Relaxed structures: In0.25Al0.25Ga0.5As0.3125P0.6875/Al0.6875Ga0.3125As0.4375P0.5625 on GaAs0.5P0.5(001)

Each layer is strained to the substrate's lattice, and an alloy is one quasirandom cell.

Bulk In0.25Al0.25Ga0.5As0.3125P0.6875, strained in its (001) plane (4 Al, 5 As, 8 Ga, 4 In and 11 P atoms), relaxed in r2SCAN+rVV10:
32
Lattice="7.839 0 0 0 7.839 0 0 0 11.3745" pbc="T T T"
Ga 3.921 0.01 0.732
Ga 0.027 3.949 0.738
In 3.897 3.902 0.682
Ga 7.835 7.809 0.775
P 1.966 7.824 2.081
P 5.868 7.83 2.096
P 1.881 3.947 2.199
As 5.96 3.938 2.229
Ga 1.94 1.919 3.44
Ga 5.889 1.876 3.482
Ga 1.945 5.94 3.528
Al 5.881 5.976 3.576
As 3.913 1.855 4.866
As 7.838 1.85 4.891
P 0.008 6 4.912
P 3.902 5.991 4.887
In 0.015 3.948 6.377
In 3.907 3.952 6.361
Ga 0.002 7.815 6.409
Al 3.928 7.806 6.397
P 1.96 0.064 7.719
P 5.891 7.814 7.798
P 1.968 3.83 7.927
As 5.873 3.939 8.025
Ga 1.982 1.885 9.225
Al 5.855 1.858 9.263
In 1.942 5.932 9.283
Al 5.903 5.977 9.327
P 3.906 1.828 10.603
As 0.013 1.929 10.692
P 4.007 6.003 10.691
P 7.762 5.904 10.782

A superlattice of the two layers (23 Al, 20 As, 20 Ga, 5 In and 28 P atoms), relaxed in r2SCAN:
96
Lattice="7.839 0 0 0 7.839 0 0 0 33.696" pbc="T T T"
In 3.871 3.971 0.727
Ga 3.905 7.792 0.712
Ga 0.058 3.942 0.771
Ga 0.01 7.824 0.751
P 1.964 7.815 2.089
P 5.869 7.799 2.065
As 5.965 3.956 2.229
P 1.879 3.95 2.258
Ga 1.949 1.908 3.462
Ga 5.879 1.864 3.452
Ga 1.934 5.946 3.56
Al 5.891 5.978 3.59
As 3.925 1.85 4.875
As 7.823 1.841 4.884
P 0.001 6.001 4.941
P 3.907 5.995 4.899
In 0.006 3.935 6.388
In 3.913 3.951 6.371
Al 3.93 7.805 6.408
Ga 7.834 7.82 6.423
P 1.959 0.065 7.726
P 5.886 7.815 7.81
P 1.968 3.828 7.937
As 5.87 3.94 8.048
Ga 1.982 1.88 9.237
Al 5.852 1.851 9.277
In 1.94 5.933 9.296
Al 5.899 5.986 9.343
P 3.907 1.812 10.615
As 0.008 1.916 10.702
P 4.007 6.017 10.711
P 7.756 5.916 10.796
In 3.908 3.895 12.042
Ga 3.924 0.013 12.149
Ga 0.018 3.946 12.099
Ga 7.83 7.81 12.185
P 1.88 3.938 13.529
P 1.963 7.825 13.498
P 5.871 7.838 13.535
As 5.96 3.922 13.598
Ga 1.932 1.953 14.818
Ga 5.899 1.899 14.921
Ga 1.948 5.892 14.887
Al 5.881 5.939 14.962
As 0.032 1.936 16.335
As 3.883 1.954 16.278
P 0.022 5.906 16.289
P 3.889 5.888 16.269
Al 0.045 3.984 17.67
Al 3.872 3.969 17.654
Al 0.062 7.777 17.722
Al 3.855 7.792 17.675
P 1.965 3.946 19.057
As 5.872 3.942 19.058
P 1.974 7.814 19.109
As 5.864 7.819 19.07
Al 1.962 1.979 20.399
Al 5.874 1.964 20.476
Al 2.002 5.861 20.462
Ga 5.836 5.877 20.537
As 0.021 1.972 21.877
As 3.895 1.968 21.877
As 0.021 5.87 21.893
P 3.896 5.867 21.882
Ga 0.045 0.002 23.31
Ga 0.004 3.921 23.343
Ga 3.912 3.966 23.289
Al 3.873 7.79 23.254
P 1.978 3.931 24.662
P 5.86 3.934 24.665
P 1.979 7.825 24.668
As 5.859 7.828 24.672
Al 2.01 1.964 25.987
Al 5.828 2.008 26.036
Ga 1.969 5.872 26.024
Al 5.876 5.834 26.078
As 0.018 1.982 27.393
P 3.9 1.973 27.41
P 0.023 5.862 27.39
P 3.903 5.871 27.411
Al 3.883 0.001 28.747
Al 0.045 7.793 28.75
Al 3.867 3.924 28.77
Al 0.057 3.972 28.809
P 1.957 7.833 30.13
As 5.892 7.836 30.145
P 1.975 3.935 30.195
As 5.87 3.936 30.178
Al 1.943 1.94 31.499
Al 1.997 5.911 31.525
Al 5.905 1.955 31.588
Ga 5.848 5.899 31.62
As 3.897 1.872 32.928
P 3.893 5.976 32.919
As 0.032 1.968 33.024
As 0.033 5.88 32.991
